Relaxed surfaces of Co3NiAlSi3 (P1)

Miller indices refer to the conventional cell with roughly a = 4.4 Å, b = 4.4 Å, c = 4.4 Å, alpha = 89.4°, beta = 89.4°, gamma = 89.4°. A slab's termination, or an adsorbate's site, needn't be the most stable one. Unless it was free, the lattice is the bulk crystal's, which may come from another functional.

A (210) slab (6 Al, 18 Co, 6 Ni and 18 Si atoms), relaxed in r2SCAN with the first 16 atoms held:
48
Lattice="4.4358 0 0 -0.0414 9.8426 0 0 0 24.5591" pbc="T T F"
Co 1.621 4.973 11.007
Si 0.717 9.801 10.992
Co 0.705 7.484 11.218
Si 1.575 2.546 11.263
Al 3.82 4.117 11.363
Ni 2.853 9.023 11.416
Co 3.841 1.695 11.543
Si 2.977 6.7 11.576
Co 1.657 1.003 12.998
Si 0.753 5.831 12.983
Co 0.741 3.515 13.209
Si 1.57 8.419 13.255
Al 3.857 0.148 13.354
Ni 2.89 5.053 13.408
Co 3.836 7.568 13.534
Si 3.014 2.73 13.567
Si 0.638 7.849 7.051
Al 3.806 2.223 7.193
Co 1.612 3.005 7.209
Si 1.644 0.664 7.299
Co 0.652 5.592 7.335
Ni 2.811 7.143 7.428
Si 2.898 4.843 7.477
Co 3.855 9.668 7.613
Si 0.7 3.936 9.007
Co 1.607 8.956 9.035
Co 0.706 1.628 9.216
Si 1.543 6.504 9.258
Ni 2.865 3.121 9.44
Al 3.79 8.075 9.366
Si 3.012 0.832 9.569
Co 3.771 5.659 9.565
Si 0.811 1.837 14.996
Co 1.631 6.884 14.972
Si 1.61 4.457 15.238
Co 0.719 9.375 15.186
Al 3.841 6.029 15.348
Ni 2.961 1.092 15.417
Co 3.904 3.578 15.519
Si 2.978 8.602 15.58
Co 1.716 2.881 16.898
Co 0.727 5.359 17.133
Si 0.723 7.67 17.065
Si 1.644 0.488 17.306
Ni 2.903 6.964 17.326
Co 3.861 9.492 17.423
Al 3.943 2.11 17.463
Si 2.972 4.664 17.51

A (021) slab (6 Al, 18 Co, 6 Ni and 18 Si atoms), relaxed in r2SCAN with the first 16 atoms held:
48
Lattice="4.414 0 0 0.0203 9.8882 0 0 0 24.5931" pbc="T T F"
Si 0.791 0.013 10.994
Ni 1.701 5.083 10.993
Si 1.67 2.63 11.235
Co 0.842 7.582 11.195
Al 3.873 4.22 11.385
Co 2.959 9.175 11.428
Co 3.937 1.807 11.562
Si 3.089 6.838 11.608
Ni 1.733 1.119 12.985
Si 0.843 5.938 12.986
Co 0.874 3.618 13.187
Si 1.723 8.555 13.227
Al 3.905 0.257 13.377
Co 2.991 5.212 13.42
Si 3.121 2.875 13.6
Co 3.989 7.731 13.554
Si 0.71 7.894 7.044
Al 3.865 2.274 7.21
Ni 1.681 3.081 7.226
Si 1.695 0.728 7.259
Co 0.736 5.618 7.336
Si 2.975 4.927 7.508
Co 2.885 7.22 7.483
Co 3.946 9.769 7.615
Si 0.731 3.984 9.016
Ni 1.699 9.068 9.007
Co 0.781 1.674 9.213
Si 1.633 6.588 9.228
Al 3.86 8.187 9.385
Co 2.912 3.217 9.459
Si 3.058 0.925 9.584
Co 3.877 5.771 9.589
Si 0.904 1.948 15.013
Ni 1.766 7.051 14.968
Si 1.762 4.597 15.216
Co 0.918 9.545 15.16
Co 3.052 1.25 15.429
Al 3.958 6.203 15.367
Co 4.049 3.742 15.539
Si 3.155 8.789 15.592
Ni 1.875 3.055 16.915
Co 0.929 5.529 17.115
Si 0.892 7.834 17.158
Si 1.815 0.548 17.301
Co 3.061 7.19 17.316
Al 4.083 2.229 17.442
Co 4.069 9.707 17.412
Si 3.142 4.898 17.496

A (010) slab (3 Al, 9 Co, 3 Ni and 9 Si atoms), relaxed in r2SCAN with the first 8 atoms held:
24
Lattice="4.414 0 0 -0.0321 4.4357 0 0 0 26.0376" pbc="T T F"
Si 3.005 2.878 11.485
Co 0.757 3.727 11.45
Si 0.759 1.455 12.312
Co 2.906 0.611 12.373
Co 3.905 2.802 13.625
Si 1.638 3.685 13.703
Al 3.873 0.602 14.55
Ni 1.701 1.549 14.588
Si 2.797 2.933 7.167
Co 0.607 3.742 7.195
Si 0.65 1.513 7.736
Co 2.824 0.684 7.905
Co 3.795 2.83 9.235
Si 1.546 3.739 9.275
Al 3.795 0.638 10.087
Ni 1.614 1.59 10.139
Si 3.082 2.839 15.943
Co 0.842 3.706 15.903
Si 0.85 1.422 16.743
Co 3.033 0.558 16.801
Co 4.007 2.792 18.049
Si 1.743 3.699 18.271
Ni 1.828 1.534 18.822
Al 4.047 0.587 19.01

A (102) slab (6 Al, 18 Co, 6 Ni and 18 Si atoms), relaxed in r2SCAN with the first 16 atoms held:
48
Lattice="4.441 0 0 -0.1316 9.8502 0 0 0 24.5947" pbc="T T F"
Co 1.704 1.149 10.985
Si 0.752 5.938 11.007
Co 0.751 3.621 11.224
Si 1.548 8.595 11.253
Al 3.899 0.319 11.393
Co 2.909 5.197 11.446
Si 3.021 2.884 11.623
Ni 3.84 7.742 11.556
Si 0.836 1.998 12.994
Co 1.657 7.059 12.972
Si 1.632 4.655 13.24
Co 0.704 9.531 13.212
Co 2.993 1.257 13.433
Al 3.852 6.229 13.38
Ni 3.924 3.802 13.544
Si 2.973 8.794 13.61
Si 0.678 3.913 7.099
Al 3.774 8.261 7.243
Co 1.569 8.971 7.236
Si 1.612 6.69 7.323
Co 0.681 1.649 7.359
Si 2.936 0.966 7.451
Co 2.87 3.242 7.491
Ni 3.872 5.8 7.604
Si 0.787 0.048 9.048
Co 1.637 5.108 9.016
Si 1.578 2.666 9.243
Co 0.654 7.586 9.251
Al 3.816 4.252 9.402
Co 2.832 9.109 9.481
Ni 3.83 1.819 9.571
Si 2.956 6.836 9.607
Co 1.723 3.122 14.949
Si 0.819 7.881 15.004
Si 1.73 0.722 15.226
Co 0.776 5.589 15.174
Al 3.928 2.299 15.372
Co 2.991 7.178 15.434
Ni 3.91 9.682 15.535
Si 3.025 4.857 15.628
Co 1.747 9.006 16.88
Co 0.837 1.583 17.123
Si 0.827 3.902 17.092
Co 3.011 3.246 17.321
Si 1.705 6.635 17.3
Ni 3.982 5.797 17.411
Si 3.076 0.971 17.547
Al 3.978 8.243 17.468

A (001) slab (3 Al, 9 Co, 3 Ni and 9 Si atoms), relaxed in r2SCAN with the first 8 atoms held:
24
Lattice="4.414 0 0 0.0846 4.4402 0 0 0 26.0817" pbc="T T F"
Ni 1.68 3.856 11.446
Si 0.738 1.581 11.558
Co 2.886 1.65 12.402
Al 3.853 3.826 12.393
Co 0.769 0.737 13.729
Si 1.65 2.99 13.753
Si 3.016 0.779 14.578
Co 3.917 2.919 14.636
Si 0.76 1.653 7.204
Ni 1.628 3.878 7.171
Al 3.833 3.817 7.825
Co 2.921 1.625 8.017
Co 0.73 0.717 9.332
Si 1.634 2.964 9.316
Si 2.992 0.735 10.147
Co 3.902 2.892 10.178
Ni 1.721 3.887 15.885
Si 0.773 1.623 16.009
Co 2.916 1.679 16.809
Al 3.897 3.852 16.824
Co 0.829 0.769 18.146
Si 1.669 3.006 18.329
Si 3.061 0.727 18.926
Co 3.874 2.93 18.974

A (100) slab (3 Al, 9 Co, 3 Ni and 9 Si atoms), relaxed in r2SCAN with the first 8 atoms held:
24
Lattice="4.4358 0 0 -0.0367 4.4408 0 0 0 26.0188" pbc="T T F"
Co 3.804 2.721 11.423
Si 1.538 3.607 11.555
Al 3.82 0.526 12.348
Co 1.621 1.45 12.414
Si 2.977 2.739 13.696
Co 0.705 3.601 13.728
Ni 2.89 0.446 14.596
Si 0.753 1.332 14.565
Co 3.835 2.841 7.18
Si 1.611 3.631 7.224
Al 3.801 0.61 7.77
Co 1.596 1.471 8.059
Si 2.968 2.8 9.279
Co 0.685 3.689 9.345
Ni 2.877 0.504 10.163
Si 0.719 1.403 10.154
Co 3.837 2.626 15.848
Si 1.578 3.519 15.982
Al 3.846 0.427 16.756
Co 1.64 1.366 16.787
Co 0.724 3.47 18.137
Si 2.98 2.642 18.226
Ni 2.892 0.403 18.907
Si 0.671 1.231 18.897

A (02-1) slab (6 Al, 18 Co, 6 Ni and 18 Si atoms), relaxed in r2SCAN with the first 16 atoms held:
48
Lattice="4.414 0 0 -0.1489 9.9527 0 0 0 24.5306" pbc="T T F"
Al 3.756 2.864 10.968
Co 2.757 7.813 11.002
Co 3.788 5.246 11.121
Si 3.005 0.285 11.218
Si 0.61 8.595 11.324
Ni 1.584 3.695 11.424
Co 0.757 1.061 11.566
Si 1.521 6.001 11.584
Al 3.724 6.834 12.946
Co 2.874 1.83 12.981
Co 3.756 9.215 13.099
Si 2.972 4.255 13.197
Si 0.726 2.612 13.302
Ni 1.552 7.665 13.402
Co 0.725 5.031 13.545
Si 1.638 0.018 13.563
Al 3.691 4.829 6.876
Co 2.661 9.902 7.135
Si 0.651 0.648 7.314
Si 2.854 2.267 7.286
Co 3.726 7.183 7.284
Ni 1.52 5.626 7.519
Si 1.492 7.936 7.502
Co 0.637 3.024 7.666
Co 2.763 3.822 9.013
Al 3.665 8.837 8.955
Co 3.806 1.266 9.17
Si 2.895 6.279 9.222
Si 0.616 4.624 9.331
Ni 1.487 9.667 9.456
Si 1.536 2.013 9.612
Co 0.657 7.048 9.602
Al 3.842 0.862 14.924
Co 2.87 5.775 14.964
Co 3.891 3.243 15.081
Si 2.925 8.213 15.173
Ni 1.676 1.682 15.326
Si 0.679 6.565 15.296
Co 0.667 9.008 15.487
Si 1.618 4.006 15.594
Co 2.837 9.76 16.93
Co 3.836 7.27 17.017
Al 3.778 4.815 17.146
Si 0.778 0.57 17.246
Si 3.1 2.179 17.159
Ni 1.582 5.702 17.237
Co 0.855 2.901 17.375
Si 1.591 7.936 17.478

A (01-1) slab (4 Al, 12 Co, 4 Ni and 12 Si atoms), relaxed in r2SCAN with the first 14 atoms held:
32
Lattice="4.414 0 0 -0.1168 6.3016 0 0 0 26.1055" pbc="T T F"
Co 0.673 2.206 10.709
Al 3.672 4.106 10.707
Ni 1.499 4.751 11.401
Co 3.82 0.017 11.6
Si 1.553 0.589 12.278
Co 2.789 2.492 12.294
Si 0.642 3.134 12.845
Si 2.888 4.726 13.261
Al 3.756 0.952 13.833
Co 0.641 5.354 13.834
Ni 1.584 1.597 14.526
Co 3.788 3.165 14.726
Si 1.521 3.736 15.403
Co 2.757 5.639 15.419
Si 2.815 4.775 7.119
Al 3.739 0.989 7.473
Co 0.587 5.346 7.688
Ni 1.563 1.517 8.318
Co 3.731 3.169 8.461
Si 1.473 3.675 9.028
Co 2.692 5.654 9.222
Si 0.547 6.289 9.725
Si 2.927 1.601 10.119
Si 0.608 6.248 15.98
Si 2.971 1.569 16.359
Co 0.709 2.204 16.871
Al 3.703 4.13 17.066
Ni 1.531 4.664 17.72
Co 3.909 0.094 17.827
Si 1.652 0.513 18.464
Co 2.841 2.399 18.481
Si 0.642 2.86 19.038

A (110) slab (4 Al, 12 Co, 4 Ni and 12 Si atoms), relaxed in r2SCAN with the first 12 atoms held:
32
Lattice="4.4358 0 0 -0.0047 6.2015 0 0 0 26.2504" pbc="T T F"
Ni 2.894 1.499 11.396
Co 0.741 6.18 11.702
Co 1.657 3.734 12.308
Si 3.014 5.552 12.292
Al 3.857 3.038 12.92
Si 1.612 1.518 13.33
Co 3.878 0.801 13.868
Si 0.79 5.182 13.904
Ni 2.926 4.581 14.556
Co 0.778 3.06 14.862
Co 1.694 0.614 15.468
Si 3.05 2.432 15.453
Si 1.625 1.405 7.106
Co 3.863 0.867 7.619
Si 0.666 5.187 7.661
Ni 2.844 4.657 8.231
Co 0.719 3.066 8.488
Si 2.988 2.509 9.004
Co 1.636 0.644 9.251
Al 3.817 6.16 9.774
Si 1.588 4.613 10.151
Si 0.753 2.107 10.735
Co 3.851 3.917 10.705
Al 3.878 6.152 16.088
Si 1.64 4.601 16.472
Co 3.934 3.87 16.978
Si 0.835 2.015 17.189
Ni 2.972 1.496 17.789
Co 0.747 6.066 17.986
Co 1.74 3.689 18.523
Si 3.002 5.536 18.568
Al 3.963 3.214 19.288

A (10-2) slab (6 Al, 18 Co, 6 Ni and 18 Si atoms), relaxed in r2SCAN with the first 16 atoms held:
48
Lattice="4.441 0 0 0.2049 9.9064 0 0 0 24.5354" pbc="T T F"
Co 0.762 4.864 11.019
Si 1.727 9.81 10.962
Co 1.631 2.2 11.169
Si 0.847 7.252 11.265
Si 3.031 5.623 11.372
Ni 3.814 0.657 11.465
Al 3.826 3.023 11.591
Co 3.004 8.047 11.597
Si 1.606 3.85 12.938
Co 0.846 8.81 12.995
Co 1.715 6.146 13.145
Si 0.726 1.292 13.241
Si 3.116 9.569 13.348
Ni 3.898 4.603 13.441
Co 2.883 2.086 13.573
Al 3.91 6.969 13.567
Si 1.604 1.952 7.071
Co 0.835 6.968 7.188
Co 1.582 4.159 7.352
Al 3.8 5.047 7.384
Si 3.102 7.691 7.373
Si 0.84 9.265 7.356
Ni 3.858 2.614 7.521
Co 2.837 0.148 7.651
Si 1.658 5.851 8.938
Co 0.651 0.905 9.07
Co 1.756 8.157 9.234
Si 0.739 3.326 9.283
Si 2.935 1.696 9.386
Ni 3.944 6.601 9.481
Co 2.945 4.113 9.618
Al 3.938 8.967 9.623
Si 1.675 7.813 14.916
Co 0.747 2.834 14.951
Co 1.621 0.206 15.107
Si 0.778 5.242 15.233
Si 3.011 3.608 15.35
Ni 3.958 8.552 15.393
Co 2.933 6.042 15.549
Al 3.811 1.023 15.571
Co 0.78 6.848 16.897
Si 1.646 1.911 16.998
Co 1.676 4.203 17.027
Si 0.873 9.231 17.204
Ni 3.899 2.648 17.289
Si 2.993 7.558 17.297
Co 3.045 9.893 17.435
Al 3.867 5.005 17.664

A (011) slab (4 Al, 12 Co, 4 Ni and 12 Si atoms), relaxed in r2SCAN with the first 13 atoms held:
32
Lattice="4.414 0 0 0.0525 6.2506 0 0 0 26.2586" pbc="T T F"
Si 0.791 2.136 10.766
Co 2.938 1.586 11.409
Co 0.822 0.001 11.696
Ni 1.733 3.819 12.301
Si 3.121 5.679 12.324
Al 3.905 3.126 12.947
Si 1.702 1.572 13.312
Co 3.969 0.895 13.884
Si 0.875 5.265 13.917
Co 3.023 4.715 14.559
Co 0.906 3.13 14.847
Ni 1.765 0.697 15.452
Si 3.154 2.557 15.475
Si 1.696 1.441 7.11
Co 3.922 0.921 7.644
Si 0.736 5.23 7.665
Co 2.9 4.749 8.284
Co 0.795 3.091 8.502
Si 3.054 2.586 9.037
Ni 1.664 0.686 9.257
Al 3.882 6.243 9.804
Si 1.676 4.657 10.142
Co 3.944 4.006 10.737
Al 3.939 0.028 16.091
Si 1.787 4.688 16.451
Co 4.064 4.002 16.987
Si 0.917 2.104 17.219
Co 3.059 1.609 17.74
Co 0.956 6.191 17.948
Ni 1.885 3.819 18.542
Si 3.168 5.718 18.518
Al 4.074 3.246 19.265

A (10-1) slab (4 Al, 12 Co, 4 Ni and 12 Si atoms), relaxed in r2SCAN with the first 13 atoms held:
32
Lattice="4.441 0 0 0.1208 6.2793 0 0 0 26.0787" pbc="T T F"
Co 2.883 0.645 10.693
Ni 3.898 3.075 11.359
Co 1.715 4.633 11.564
Al 3.91 5.282 12.224
Co 0.726 0.929 12.259
Si 2.995 1.539 12.834
Si 0.81 3.119 13.245
Co 2.967 3.769 13.81
Si 1.69 5.642 13.762
Ni 3.982 6.199 14.477
Co 1.678 1.478 14.681
Al 3.873 2.126 15.341
Co 0.81 4.053 15.377
Si 0.733 3.278 7.093
Co 2.926 3.871 7.632
Si 1.715 5.739 7.617
Ni 3.978 6.162 8.246
Co 1.598 1.559 8.416
Al 3.797 2.12 8.999
Co 0.747 4.078 9.219
Si 3.031 4.701 9.733
Si 0.716 0.019 10.12
Si 1.61 2.511 10.629
Si 3.099 4.638 15.971
Si 0.884 6.238 16.361
Co 2.918 0.602 16.87
Si 1.66 2.54 16.976
Ni 3.95 3.042 17.63
Co 1.797 4.684 17.748
Co 0.778 0.921 18.405
Al 3.982 5.235 18.584
Si 3.003 1.405 18.987

A (101) slab (4 Al, 12 Co, 4 Ni and 12 Si atoms), relaxed in r2SCAN with the first 13 atoms held:
32
Lattice="4.441 0 0 -0.0475 6.2349 0 0 0 26.2097" pbc="T T F"
Si 0.799 2.147 10.763
Co 2.957 1.585 11.416
Co 0.799 0.02 11.708
Co 1.704 3.836 12.269
Si 3.021 5.683 12.321
Al 3.899 3.179 12.921
Si 1.679 1.642 13.289
Ni 3.972 0.931 13.849
Si 0.836 5.28 13.903
Co 2.993 4.718 14.555
Co 0.836 3.153 14.848
Co 1.788 0.734 15.408
Si 3.105 2.582 15.461
Si 1.636 1.484 7.097
Ni 3.879 0.915 7.607
Si 0.675 5.231 7.73
Co 2.874 4.713 8.302
Co 0.705 3.088 8.529
Si 2.982 2.564 9.038
Co 1.673 0.692 9.234
Al 3.859 0.048 9.794
Si 1.595 4.712 10.138
Ni 3.884 4.01 10.707
Al 3.981 0.106 16.067
Si 1.719 4.788 16.41
Ni 4.038 4.043 16.928
Si 0.942 2.119 17.18
Co 3.101 1.669 17.739
Co 0.814 6.199 17.957
Co 1.893 3.861 18.429
Si 3.06 5.779 18.554
Al 4.11 3.397 19.219

A (1-10) slab (4 Al, 12 Co, 4 Ni and 12 Si atoms), relaxed in r2SCAN with the first 13 atoms held:
32
Lattice="4.4358 0 0 -0.0687 6.3205 0 0 0 26.0622" pbc="T T F"
Co 0.641 2.218 10.735
Al 3.719 4.159 10.701
Co 1.52 4.775 11.393
Co 3.772 0.056 11.571
Si 1.506 0.598 12.284
Ni 2.789 2.533 12.254
Si 0.653 3.188 12.851
Si 2.876 4.802 13.211
Al 3.751 1.018 13.802
Co 0.604 5.397 13.836
Co 1.552 1.634 14.494
Co 3.736 3.235 14.672
Ni 2.752 5.712 15.355
Si 2.828 4.798 7.114
Al 3.75 1.017 7.486
Co 0.592 5.356 7.714
Co 1.563 1.514 8.352
Co 3.74 3.204 8.46
Si 1.468 3.677 9.056
Ni 2.744 5.682 9.216
Si 0.67 0.014 9.748
Si 2.929 1.647 10.085
Si 1.47 3.791 15.395
Si 0.673 0.024 15.956
Si 2.904 1.676 16.297
Co 0.628 2.266 16.859
Al 3.685 4.225 17.025
Co 1.491 4.77 17.602
Co 3.773 0.175 17.745
Si 1.539 0.574 18.369
Ni 2.792 2.491 18.442
Si 0.6 3.119 18.973

A (2-10) slab (6 Al, 18 Co, 6 Ni and 18 Si atoms), relaxed in r2SCAN with the first 16 atoms held:
48
Lattice="4.4358 0 0 -0.1054 9.9928 0 0 0 24.4747" pbc="T T F"
Al 3.751 2.888 10.932
Ni 2.752 7.832 10.952
Co 3.736 5.266 11.072
Si 2.945 0.294 11.158
Si 0.616 8.641 11.316
Co 1.552 3.689 11.399
Co 0.673 1.053 11.567
Si 1.47 6.003 11.581
Ni 2.821 1.824 12.913
Al 3.715 6.873 12.894
Co 3.699 9.25 13.033
Si 2.908 4.278 13.119
Si 0.685 2.632 13.277
Co 1.515 7.673 13.36
Co 0.636 5.037 13.528
Si 1.433 9.987 13.542
Al 3.694 4.882 6.875
Ni 2.689 9.935 7.139
Si 2.835 2.282 7.246
Si 0.64 0.66 7.346
Co 3.742 7.242 7.278
Si 1.494 7.948 7.522
Co 1.502 5.651 7.561
Co 0.621 3.033 7.659
Al 3.703 8.891 8.946
Ni 2.758 3.829 8.983
Co 3.76 1.28 9.142
Si 2.899 6.306 9.168
Si 0.614 4.644 9.334
Co 1.502 9.7 9.459
Si 1.491 2.005 9.608
Co 0.625 7.078 9.61
Al 3.768 0.879 14.866
Ni 2.832 5.776 14.886
Co 3.781 3.247 14.992
Si 2.856 8.252 15.086
Co 1.585 1.668 15.26
Si 0.639 6.586 15.251
Si 1.507 3.997 15.546
Co 0.575 9.038 15.459
Co 3.725 7.283 16.921
Ni 2.742 9.788 16.866
Si 0.639 0.619 17.142
Si 2.918 2.248 17.08
Al 3.713 4.851 17.115
Co 1.503 5.683 17.131
Co 0.662 2.881 17.293
Si 1.491 7.896 17.38
